Relaxed structures from a DFT study of these cases:
- Hf(NO3)4 adsorbed on β-Si3N4(0001) with 6.0 OH and 6.0 NH per nm²
- the reaction O-H* + Hf(NO3)4 → O-Hf(NO3)3* + HNO3 on β-Si3N4(0001) with 6.0 OH and 6.0 NH per nm²
- the reaction N-H* + Hf(NO3)4 → N-Hf(NO3)3* + HNO3 on β-Si3N4(0001) with 6.0 OH and 6.0 NH per nm²

They can include metastable forms and reference structures, such as a clean host or a free molecule. Learned potentials proposed many of the starting structures, and made any amorphous part.

A slab (H36HfN64O21Si45), relaxed in r2SCAN+rVV10 with the first 60 atoms held:
167
Lattice="13.1581 0 0 -6.5791 11.3953 0 0 0 30" pbc="T T F"
H 10.907 0.976 6
H 6.859 1.361 6
H 1.971 1.461 6
H 4.328 4.775 6
H 0.28 5.159 6
H 8.55 5.26 6
H -2.251 8.573 6
H 6.859 8.958 6
H 1.971 9.058 6
H 4.546 1.866 6.36
H -0.657 2.727 6.36
H 9.268 3.005 6.359
H -2.033 5.664 6.36
H 5.922 6.525 6.36
H 2.69 6.803 6.359
H 4.546 9.463 6.36
H -0.657 10.323 6.36
H -3.89 10.602 6.359
N 8.772 0 7.197
Si 10.487 0.212 7.197
Si 7.731 1.378 7.197
Si 1.52 2.207 7.197
N -0.203 2.392 7.197
N 4.609 2.426 7.197
N 8.752 2.779 7.197
N 2.193 3.798 7.197
Si 3.908 4.011 7.197
Si 1.152 5.177 7.197
Si 8.099 6.006 7.197
N -1.97 6.225 7.197
N 6.376 6.19 7.197
N 2.173 6.577 7.197
N -4.386 7.597 7.197
Si -2.672 7.809 7.197
Si 7.731 8.975 7.197
Si 1.52 9.804 7.197
N -0.203 9.989 7.197
N 4.609 10.023 7.197
N -4.406 10.375 7.197
N 4.386 0 8.649
N 10.985 1.02 8.649
N 1.97 1.372 8.649
N 6.782 1.406 8.649
Si 5.059 1.591 8.649
Si -1.152 2.42 8.649
Si 9.251 3.586 8.649
N -2.193 3.798 8.649
N 4.406 4.818 8.649
N 0.203 5.205 8.649
N 8.549 5.171 8.649
Si -1.52 5.39 8.649
Si 5.427 6.218 8.649
Si 2.672 7.384 8.649
N 4.386 7.597 8.649
N -2.173 8.617 8.649
N 1.97 8.969 8.649
N 6.782 9.003 8.649
Si 5.059 9.188 8.649
Si -1.152 10.017 8.649
Si -3.908 11.183 8.649
N 8.77 0.002 10.104
Si 10.486 0.209 10.093
Si 7.736 1.387 10.101
Si 1.512 2.213 10.096
N -0.213 2.395 10.093
N 4.627 2.421 10.101
N 8.76 2.792 10.1
N 2.2 3.803 10.122
Si 3.917 3.997 10.105
Si 1.156 5.184 10.104
Si 8.095 6.003 10.094
N -1.966 6.208 10.101
N 6.363 6.196 10.1
N 2.179 6.591 10.108
N -4.38 7.587 10.116
Si -2.659 7.802 10.1
Si 7.742 8.974 10.093
Si 1.505 9.81 10.1
N -0.22 9.992 10.098
N 4.621 10.018 10.099
N -4.403 10.384 10.099
N 10.963 1.034 11.526
N 1.97 1.389 11.539
N 8.52 5.156 11.548
Si 5.362 6.232 11.502
N -2.191 8.624 11.54
N 6.793 8.924 11.542
N 4.393 0.019 11.649
N 6.807 1.427 11.556
Si 5.085 1.606 11.576
Si -1.156 2.408 11.555
Si 9.256 3.58 11.567
N 4.411 4.814 11.565
N 0.21 5.165 11.552
Si -1.505 5.383 11.564
Si 2.64 7.414 11.577
N 4.374 7.614 11.646
N 1.963 8.997 11.553
Si 5.079 9.201 11.56
Si -1.166 10.017 11.565
Si -3.903 11.205 11.556
N 10.967 3.792 11.656
N 4.581 2.496 12.944
N -2.033 6.265 12.918
N 2.123 6.544 12.944
N 4.624 10.098 12.927
N -4.43 10.323 12.91
Si 10.483 0.234 12.993
Si 7.724 1.355 13.029
Si 1.556 2.205 13.001
N -0.153 2.411 12.96
N 8.749 2.749 13.003
Si 1.142 5.169 13.015
Si 8.224 6.003 13.012
N 6.4 6.221 12.997
Si -2.67 7.84 13.015
Si 7.749 8.968 12.982
Si 1.546 9.83 13.019
N -0.156 10.018 12.953
N 8.791 0.013 13.104
Si 3.89 4.049 13.054
N -4.382 7.596 13.135
N 2.189 3.807 13.172
H 6.173 7.069 13.534
H 9.543 2.61 13.633
H -0.476 3.116 13.62
H 5.972 5.486 13.592
H -0.512 10.645 13.672
H 4.427 1.9 13.75
H -1.806 5.825 13.803
H 2.305 7.034 13.817
H 4.928 9.698 13.808
H -4.125 10.735 13.785
H 8.463 4.166 14.136
O 2.067 1.261 14.229
O 6.703 8.906 14.246
O 10.925 1.089 14.313
O 6.762 1.232 14.331
H 11.855 1.359 14.269
O 4.451 4.886 14.332
O 8.474 5.126 14.345
O 0.11 5.152 14.3
O 1.932 8.951 14.336
O -2.216 8.615 14.368
H -1.276 8.841 14.38
H 6.534 2.014 14.86
H 2.58 9.29 14.964
H 1.84 1.548 15.125
H 7.005 8.56 15.092
H 0.518 5.08 15.17
O 6.122 3.426 15.926
N 4.394 7.667 15.92
O 4.337 8.871 15.86
O 3.376 6.916 15.965
O 5.51 7.026 15.959
O 3.509 2.95 16.11
Hf 4.576 4.993 16.347
O 1.354 2.778 16.404
N 2.373 3.431 16.379
N 7.067 3.964 16.647
O 2.372 4.695 16.6
O 8.136 3.463 16.79
O 6.7 5.072 17.153
O 4.488 3.943 18.306
O 4.358 6.084 18.289
N 4.402 5.023 19.015
O 4.365 5.028 20.202

A slab (H36HfN64O21Si45), relaxed in r2SCAN+rVV10 with the first 60 atoms held:
167
Lattice="13.1581 0 0 -6.5791 11.3953 0 0 0 30" pbc="T T F"
H 10.907 0.976 6
H 6.859 1.361 6
H 1.971 1.461 6
H 4.328 4.775 6
H 0.28 5.159 6
H 8.55 5.26 6
H -2.251 8.573 6
H 6.859 8.958 6
H 1.971 9.058 6
H 4.546 1.866 6.36
H -0.657 2.727 6.36
H 9.268 3.005 6.359
H -2.033 5.664 6.36
H 5.922 6.525 6.36
H 2.69 6.803 6.359
H 4.546 9.463 6.36
H -0.657 10.323 6.36
H -3.89 10.602 6.359
N 8.772 0 7.197
Si 10.487 0.212 7.197
Si 7.731 1.378 7.197
Si 1.52 2.207 7.197
N -0.203 2.392 7.197
N 4.609 2.426 7.197
N 8.752 2.779 7.197
N 2.193 3.798 7.197
Si 3.908 4.011 7.197
Si 1.152 5.177 7.197
Si 8.099 6.006 7.197
N -1.97 6.225 7.197
N 6.376 6.19 7.197
N 2.173 6.577 7.197
N -4.386 7.597 7.197
Si -2.672 7.809 7.197
Si 7.731 8.975 7.197
Si 1.52 9.804 7.197
N -0.203 9.989 7.197
N 4.609 10.023 7.197
N -4.406 10.375 7.197
N 4.386 0 8.649
N 10.985 1.02 8.649
N 1.97 1.372 8.649
N 6.782 1.406 8.649
Si 5.059 1.591 8.649
Si -1.152 2.42 8.649
Si 9.251 3.586 8.649
N -2.193 3.798 8.649
N 4.406 4.818 8.649
N 0.203 5.205 8.649
N 8.549 5.171 8.649
Si -1.52 5.39 8.649
Si 5.427 6.218 8.649
Si 2.672 7.384 8.649
N 4.386 7.597 8.649
N -2.173 8.617 8.649
N 1.97 8.969 8.649
N 6.782 9.003 8.649
Si 5.059 9.188 8.649
Si -1.152 10.017 8.649
Si -3.908 11.183 8.649
Si 10.486 0.199 10.098
Si 7.743 1.392 10.097
Si 1.506 2.21 10.091
N -0.218 2.386 10.099
N 4.618 2.413 10.098
N 8.763 2.795 10.103
N 2.196 3.796 10.125
Si 3.916 4 10.099
Si 1.161 5.187 10.101
Si 8.082 6.006 10.101
N -1.963 6.211 10.101
N 6.356 6.198 10.101
N 2.187 6.587 10.099
N 8.765 7.597 10.114
Si -2.672 7.798 10.097
Si 7.736 8.987 10.1
Si 1.505 9.806 10.096
N -0.221 9.99 10.099
N 4.613 10.007 10.102
N -4.392 10.388 10.1
N 2.19 11.394 10.109
N 1.967 1.377 11.543
N 6.807 1.425 11.549
N 4.407 4.804 11.55
N -2.205 8.624 11.538
N 1.947 8.971 11.544
Si -3.886 11.202 11.545
N 10.975 0.996 11.552
Si 5.093 1.595 11.559
Si -1.174 2.398 11.557
Si 9.244 3.61 11.571
N 0.224 5.199 11.551
N 8.525 5.181 11.554
Si -1.499 5.382 11.566
Si 5.417 6.211 11.568
Si 2.663 7.4 11.564
N 6.8 9.053 11.557
Si 5.075 9.194 11.571
Si -1.162 9.996 11.562
N 4.401 0.007 11.659
N 10.965 3.792 11.65
N 4.386 7.604 11.669
N -0.151 2.39 12.927
N 4.587 2.467 12.946
N -1.988 6.276 12.921
Si 10.463 0.228 13.023
Si 7.73 1.357 13.02
Si 1.528 2.235 12.974
N 8.748 2.738 12.976
Si 3.901 4.028 13.019
Si 1.134 5.154 13.022
Si 8.134 6.031 13.025
N 6.422 6.23 12.963
N 2.171 6.519 12.96
Si -2.678 7.812 13.007
Si 7.733 8.975 13.022
Si 1.531 9.811 13.009
N -0.168 9.995 12.962
N 4.575 10.049 12.991
N -4.387 10.381 13.005
N -4.384 7.626 13.125
N 2.186 11.39 13.115
N 2.2 3.789 13.184
H 2.931 6.449 13.636
H 6.105 6.923 13.641
H 4.085 9.427 13.636
H -3.575 10.184 13.6
H 4.287 1.854 13.697
H 9.491 2.701 13.672
H -0.605 2.776 13.746
H -0.506 10.65 13.665
H -1.866 5.789 13.802
H 1.926 0.266 13.879
H 6 9.559 14.214
O 10.885 1.105 14.333
O 1.979 1.244 14.255
O 6.778 1.285 14.346
H 8.4 4.28 14.309
O 4.333 4.904 14.327
O 0.135 5.188 14.31
H 5.256 5.199 14.294
H 1.839 8.049 14.276
O -2.26 8.653 14.334
O 2.068 8.99 14.315
O 6.761 8.962 14.329
H 6.142 2.004 14.445
O 8.604 5.224 14.354
H -1.324 8.873 14.404
H 11.684 0.833 14.808
H 0.386 4.594 15.033
O 0.077 0.307 15.781
O 3.889 2.248 15.847
O -3.353 10.936 15.766
O 0.783 3.044 15.975
Hf 2.007 1.238 16.44
N 6.601 10.83 16.753
N 3.959 3.016 16.894
O 5.687 10.089 16.906
N -2.661 10.837 16.862
O -1.775 10.064 17.011
N 0.129 3.038 17.112
O 4.872 3.737 17.118
O -0.682 3.862 17.383
O -5.518 10.883 17.491
O 2.926 2.885 17.645
O 3.544 0.298 17.745
O 0.459 2.059 17.855

A slab (H36HfN64O21Si45), relaxed in r2SCAN+rVV10 with the first 60 atoms held:
167
Lattice="13.1581 0 0 -6.5791 11.3953 0 0 0 30" pbc="T T F"
H 10.907 0.976 6
H 6.859 1.361 6
H 1.971 1.461 6
H 4.328 4.775 6
H 0.28 5.159 6
H 8.55 5.26 6
H -2.251 8.573 6
H 6.859 8.958 6
H 1.971 9.058 6
H 4.546 1.866 6.36
H -0.657 2.727 6.36
H 9.268 3.005 6.359
H -2.033 5.664 6.36
H 5.922 6.525 6.36
H 2.69 6.803 6.359
H 4.546 9.463 6.36
H -0.657 10.323 6.36
H -3.89 10.602 6.359
N 8.772 0 7.197
Si 10.487 0.212 7.197
Si 7.731 1.378 7.197
Si 1.52 2.207 7.197
N -0.203 2.392 7.197
N 4.609 2.426 7.197
N 8.752 2.779 7.197
N 2.193 3.798 7.197
Si 3.908 4.011 7.197
Si 1.152 5.177 7.197
Si 8.099 6.006 7.197
N -1.97 6.225 7.197
N 6.376 6.19 7.197
N 2.173 6.577 7.197
N -4.386 7.597 7.197
Si -2.672 7.809 7.197
Si 7.731 8.975 7.197
Si 1.52 9.804 7.197
N -0.203 9.989 7.197
N 4.609 10.023 7.197
N -4.406 10.375 7.197
N 4.386 0 8.649
N 10.985 1.02 8.649
N 1.97 1.372 8.649
N 6.782 1.406 8.649
Si 5.059 1.591 8.649
Si -1.152 2.42 8.649
Si 9.251 3.586 8.649
N -2.193 3.798 8.649
N 4.406 4.818 8.649
N 0.203 5.205 8.649
N 8.549 5.171 8.649
Si -1.52 5.39 8.649
Si 5.427 6.218 8.649
Si 2.672 7.384 8.649
N 4.386 7.597 8.649
N -2.173 8.617 8.649
N 1.97 8.969 8.649
N 6.782 9.003 8.649
Si 5.059 9.188 8.649
Si -1.152 10.017 8.649
Si -3.908 11.183 8.649
N 8.772 0.003 10.108
Si 10.489 0.208 10.098
Si 7.74 1.391 10.104
Si 1.501 2.212 10.096
N -0.219 2.395 10.097
N 4.606 2.405 10.108
N 8.763 2.794 10.099
N 2.193 3.793 10.114
Si 3.912 4 10.099
Si 1.163 5.189 10.102
Si 8.081 6.003 10.093
N -1.955 6.218 10.104
N 6.359 6.197 10.099
N 2.187 6.59 10.103
N 8.768 7.593 10.111
Si -2.671 7.798 10.095
Si 7.734 8.973 10.094
Si 1.516 9.808 10.097
N -0.214 9.983 10.093
N 4.622 10.015 10.098
N -4.397 10.381 10.106
N 10.975 1.025 11.535
N 4.39 4.817 11.541
N 8.533 5.175 11.536
N -2.219 8.632 11.542
N 1.99 8.989 11.535
Si -3.873 11.229 11.512
N 1.942 1.365 11.561
N 6.803 1.419 11.557
Si 5.09 1.594 11.576
Si -1.169 2.417 11.558
Si 9.251 3.601 11.565
N 0.231 5.211 11.554
Si -1.485 5.396 11.572
Si 5.411 6.205 11.561
Si 2.668 7.407 11.571
N 6.795 9.011 11.552
Si 5.059 9.196 11.568
Si -1.139 9.993 11.561
N -2.179 11.387 11.649
N -2.189 3.813 11.661
N 4.392 7.599 11.667
N -0.157 2.433 12.943
N 6.434 6.211 12.947
N -0.121 9.973 12.914
N 4.605 10.097 12.932
Si 10.48 0.242 13.011
Si 7.728 1.356 13.026
Si 1.538 2.246 13.013
N 4.581 2.458 12.955
N 8.751 2.741 12.969
Si 3.909 4.017 13.012
Si 1.153 5.166 13.028
Si 8.136 6.002 12.999
N -1.969 6.284 12.954
N 2.157 6.549 12.977
Si -2.657 7.825 13.006
Si 7.681 8.879 13.005
Si 1.571 9.82 13.007
N -4.404 10.352 13.03
N 8.789 0.014 13.123
N 2.211 3.805 13.117
N -4.371 7.598 13.115
H 9.517 2.661 13.638
H -3.553 10.108 13.561
H -4.821 11.094 13.634
H -0.505 3.074 13.653
H 2.889 6.533 13.685
H 6.058 6.797 13.688
H 5.024 2.103 13.802
H -2.168 5.689 13.752
H 4.591 9.567 13.795
H -0.562 10.277 13.775
O 10.91 1.104 14.329
O 1.807 1.295 14.325
O 6.725 1.38 14.313
H 8.449 4.264 14.292
O 4.348 4.847 14.347
O 0.207 5.05 14.348
O 8.652 5.212 14.322
O -2.281 8.752 14.278
O 6.714 8.974 14.306
H 11.854 1.302 14.374
H 5.293 5.027 14.408
H 1.727 8.134 14.418
O 2.056 9.038 14.352
H -0.068 5.846 14.826
H 2.602 1.363 14.864
H 7.058 0.904 15.105
H 7.173 8.894 15.158
O -2.952 10.969 15.808
O -0.579 7.304 15.981
O -0.418 10.158 16.02
Hf -2.087 8.923 16.232
O -4.374 8.763 16.275
O 1.332 11.383 16.359
N 8.78 7.489 16.52
O 7.78 6.854 16.63
O -3.196 7.011 16.619
N 0.798 10.304 16.576
N -3.043 11.284 17.059
O 1.262 9.396 17.215
N -0.35 7.187 17.264
O 3.133 0.948 17.43
O 0.424 6.413 17.715
O -2.651 10.347 17.843
O -1.057 8.001 17.955

A slab (H36HfN64O21Si45), relaxed in r2SCAN+rVV10 with the first 60 atoms held:
167
Lattice="13.1581 0 0 -6.5791 11.3953 0 0 0 30" pbc="T T F"
H 10.907 0.976 6
H 6.859 1.361 6
H 1.971 1.461 6
H 4.328 4.775 6
H 0.28 5.159 6
H 8.55 5.26 6
H -2.251 8.573 6
H 6.859 8.958 6
H 1.971 9.058 6
H 4.546 1.866 6.36
H -0.657 2.727 6.36
H 9.268 3.005 6.359
H -2.033 5.664 6.36
H 5.922 6.525 6.36
H 2.69 6.803 6.359
H 4.546 9.463 6.36
H -0.657 10.323 6.36
H -3.89 10.602 6.359
N 8.772 0 7.197
Si 10.487 0.212 7.197
Si 7.731 1.378 7.197
Si 1.52 2.207 7.197
N -0.203 2.392 7.197
N 4.609 2.426 7.197
N 8.752 2.779 7.197
N 2.193 3.798 7.197
Si 3.908 4.011 7.197
Si 1.152 5.177 7.197
Si 8.099 6.006 7.197
N -1.97 6.225 7.197
N 6.376 6.19 7.197
N 2.173 6.577 7.197
N -4.386 7.597 7.197
Si -2.672 7.809 7.197
Si 7.731 8.975 7.197
Si 1.52 9.804 7.197
N -0.203 9.989 7.197
N 4.609 10.023 7.197
N -4.406 10.375 7.197
N 4.386 0 8.649
N 10.985 1.02 8.649
N 1.97 1.372 8.649
N 6.782 1.406 8.649
Si 5.059 1.591 8.649
Si -1.152 2.42 8.649
Si 9.251 3.586 8.649
N -2.193 3.798 8.649
N 4.406 4.818 8.649
N 0.203 5.205 8.649
N 8.549 5.171 8.649
Si -1.52 5.39 8.649
Si 5.427 6.218 8.649
Si 2.672 7.384 8.649
N 4.386 7.597 8.649
N -2.173 8.617 8.649
N 1.97 8.969 8.649
N 6.782 9.003 8.649
Si 5.059 9.188 8.649
Si -1.152 10.017 8.649
Si -3.908 11.183 8.649
Si 10.49 0.201 10.096
Si 7.739 1.394 10.102
Si 1.503 2.21 10.096
N -0.222 2.397 10.1
N 4.617 2.411 10.102
N 8.768 2.79 10.1
N 2.194 3.798 10.111
Si 3.913 3.997 10.096
Si 1.161 5.185 10.097
Si 8.086 6.008 10.097
N -1.959 6.211 10.102
N 6.36 6.196 10.098
N 2.191 6.587 10.105
N -4.386 7.595 10.106
Si -2.668 7.796 10.096
Si 7.741 8.984 10.099
Si 1.5 9.806 10.095
N -0.223 9.995 10.1
N 4.611 10.007 10.099
N -4.399 10.391 10.102
N 2.189 11.393 10.127
N 10.978 1.008 11.542
N 1.943 1.382 11.546
N 4.411 4.805 11.544
N 8.525 5.173 11.544
N -2.182 8.608 11.538
N 6.8 9.014 11.549
N 6.798 1.427 11.554
Si 5.076 1.587 11.568
Si -1.166 2.411 11.566
Si 9.253 3.609 11.563
N 0.231 5.234 11.552
Si -1.494 5.401 11.576
Si 5.426 6.205 11.565
Si 2.68 7.402 11.557
N 1.939 8.966 11.554
Si 5.086 9.193 11.563
Si -1.181 10.008 11.557
Si -3.929 11.203 11.571
N 4.373 0.005 11.666
N -2.185 3.809 11.666
N 4.392 7.6 11.668
N -0.176 10.029 12.947
N 4.569 10.07 12.94
Si 10.465 0.234 13.009
Si 7.724 1.374 13.027
Si 1.541 2.232 13.008
N -0.16 2.419 12.963
N 4.579 2.452 12.973
N 8.763 2.732 12.961
Si 3.901 4.022 13.008
Si 1.146 5.157 13.022
Si 8.131 6.017 13.012
N 6.421 6.207 12.968
N -1.983 6.286 12.957
N 2.174 6.575 13.023
Si -2.695 7.832 13.008
Si 7.72 8.953 13.023
Si 1.511 9.84 12.983
N -4.434 10.348 12.989
N 2.205 3.814 13.105
N -4.387 7.601 13.097
N 2.183 11.394 13.172
H 4.124 1.837 13.649
H 9.517 2.666 13.643
H 2.995 6.364 13.602
H 6.111 6.905 13.645
H -3.657 10.246 13.644
H -0.494 3.089 13.655
H -2.262 5.686 13.729
H 4.397 9.446 13.72
H -0.515 10.662 13.668
H 1.918 7.879 13.902
H 1.888 0.474 14.26
O 10.882 1.117 14.313
H 11.82 1.345 14.348
O 2.079 1.423 14.318
O 6.771 1.36 14.345
H 6.049 2.004 14.301
H 8.436 4.267 14.305
O 4.324 4.912 14.309
O 0.189 5.035 14.327
H 5.246 5.211 14.273
O 8.647 5.21 14.33
O -2.316 8.732 14.319
O 6.772 8.796 14.334
O 1.943 8.852 14.274
H -1.376 8.927 14.415
H -0.225 5.857 14.622
H 6.367 9.524 14.821
O 0.105 7.551 15.521
O 0.119 10.254 15.888
O 3.951 8.676 16.003
O 5.234 10.441 16.119
N 4.148 9.926 16.179
O 3.075 10.583 16.416
Hf 1.684 8.844 16.47
N -0.536 7.314 16.629
O -1.471 6.58 16.684
O 2.309 6.768 16.837
N 0.095 10.893 17.03
O 5.943 0.402 17.25
O -0.043 7.954 17.615
O 0.94 10.41 17.861
N 2.819 7.032 17.998
O 2.657 8.274 18.335
O 3.367 6.231 18.675

A slab (H36HfN64O21Si45), relaxed in r2SCAN+rVV10 with the first 60 atoms held:
167
Lattice="13.1581 0 0 -6.5791 11.3953 0 0 0 30" pbc="T T F"
H 10.907 0.976 6
H 6.859 1.361 6
H 1.971 1.461 6
H 4.328 4.775 6
H 0.28 5.159 6
H 8.55 5.26 6
H -2.251 8.573 6
H 6.859 8.958 6
H 1.971 9.058 6
H 4.546 1.866 6.36
H -0.657 2.727 6.36
H 9.268 3.005 6.359
H -2.033 5.664 6.36
H 5.922 6.525 6.36
H 2.69 6.803 6.359
H 4.546 9.463 6.36
H -0.657 10.323 6.36
H -3.89 10.602 6.359
N 8.772 0 7.197
Si 10.487 0.212 7.197
Si 7.731 1.378 7.197
Si 1.52 2.207 7.197
N -0.203 2.392 7.197
N 4.609 2.426 7.197
N 8.752 2.779 7.197
N 2.193 3.798 7.197
Si 3.908 4.011 7.197
Si 1.152 5.177 7.197
Si 8.099 6.006 7.197
N -1.97 6.225 7.197
N 6.376 6.19 7.197
N 2.173 6.577 7.197
N -4.386 7.597 7.197
Si -2.672 7.809 7.197
Si 7.731 8.975 7.197
Si 1.52 9.804 7.197
N -0.203 9.989 7.197
N 4.609 10.023 7.197
N -4.406 10.375 7.197
N 4.386 0 8.649
N 10.985 1.02 8.649
N 1.97 1.372 8.649
N 6.782 1.406 8.649
Si 5.059 1.591 8.649
Si -1.152 2.42 8.649
Si 9.251 3.586 8.649
N -2.193 3.798 8.649
N 4.406 4.818 8.649
N 0.203 5.205 8.649
N 8.549 5.171 8.649
Si -1.52 5.39 8.649
Si 5.427 6.218 8.649
Si 2.672 7.384 8.649
N 4.386 7.597 8.649
N -2.173 8.617 8.649
N 1.97 8.969 8.649
N 6.782 9.003 8.649
Si 5.059 9.188 8.649
Si -1.152 10.017 8.649
Si -3.908 11.183 8.649
Si 10.488 0.205 10.1
Si 7.74 1.387 10.1
Si 1.499 2.209 10.102
N -0.222 2.387 10.099
N 4.612 2.413 10.105
N 8.759 2.792 10.098
N 2.19 3.793 10.118
Si 3.908 4.005 10.102
Si 1.162 5.19 10.099
Si 8.089 6.005 10.093
N -1.957 6.212 10.103
N 6.365 6.199 10.097
N 2.185 6.589 10.097
N -4.384 7.597 10.11
Si -2.665 7.794 10.095
Si 7.735 8.974 10.097
Si 1.51 9.805 10.098
N -0.218 9.989 10.095
N 4.622 10.015 10.1
N -4.39 10.379 10.108
N 2.191 11.394 10.108
N 10.96 1.017 11.546
N 4.382 4.828 11.545
N 0.226 5.227 11.547
N 8.566 5.186 11.531
N -2.184 8.61 11.549
N 1.948 8.974 11.544
Si -3.877 11.231 11.519
N 1.942 1.365 11.563
N 6.802 1.414 11.555
Si 5.087 1.606 11.575
Si -1.166 2.398 11.566
Si 9.253 3.603 11.559
Si -1.49 5.377 11.563
Si 5.416 6.214 11.559
Si 2.667 7.404 11.563
N 4.384 7.604 11.645
N 6.796 9.006 11.554
Si 5.063 9.194 11.569
Si -1.147 10.001 11.56
N 4.399 -0.001 11.655
N -2.188 3.798 11.657
N -0.154 2.415 12.936
N 4.594 2.485 12.942
N 6.449 6.23 12.914
N 4.598 10.085 12.939
Si 10.475 0.227 13.021
Si 7.738 1.363 13.009
Si 1.538 2.228 13.034
N 8.752 2.744 12.966
Si 3.903 4.032 13.008
Si 1.155 5.156 13.017
Si 8.125 6.003 12.995
N -1.978 6.24 12.975
N 2.169 6.541 12.965
Si -2.657 7.801 13.006
Si 7.673 8.852 13.017
Si 1.553 9.811 13.016
N -0.158 9.997 12.957
N -4.413 10.343 13.029
N 8.77 0.003 13.115
N 2.203 3.803 13.128
N -4.355 7.591 13.104
H 9.509 2.682 13.646
H 2.924 6.485 13.647
H -3.571 10.146 13.595
H -4.864 11.089 13.595
H -0.566 2.949 13.695
H -2.422 5.622 13.654
H -0.514 10.64 13.661
H 4.734 1.982 13.813
H 5.947 6.249 13.796
H 4.587 9.537 13.791
O 1.941 1.338 14.318
O 6.744 1.359 14.321
H 8.393 4.276 14.313
O 4.396 4.955 14.274
O 0.213 5.109 14.344
O 8.633 5.215 14.327
H -0.501 5.76 14.339
H 1.824 8.068 14.314
O -2.285 8.691 14.322
O 2.034 9.011 14.349
O 6.728 8.974 14.324
O 10.831 1.088 14.355
H -1.366 8.994 14.365
H 11.696 1.023 14.781
O 4.011 0.14 15.131
H 7.096 0.869 15.072
H 4.292 4.515 15.129
H 7.183 9.166 15.158
O -0.012 1.216 16.142
O 3.807 2.767 16.095
O -0.857 10.588 16.109
O -4.929 10.433 16.232
N -1.914 11.161 16.172
Hf 2.312 1.157 16.28
N -0.065 2.488 16.345
O -1.081 3.115 16.34
O 1.092 3.005 16.531
O 4.09 0.079 17.26
N 3.799 3.119 17.364
N -5.338 10.414 17.478
O 4.43 4.052 17.755
O 7.294 9.461 17.956
O 1.47 0.112 18.086
O 3.065 2.375 18.073
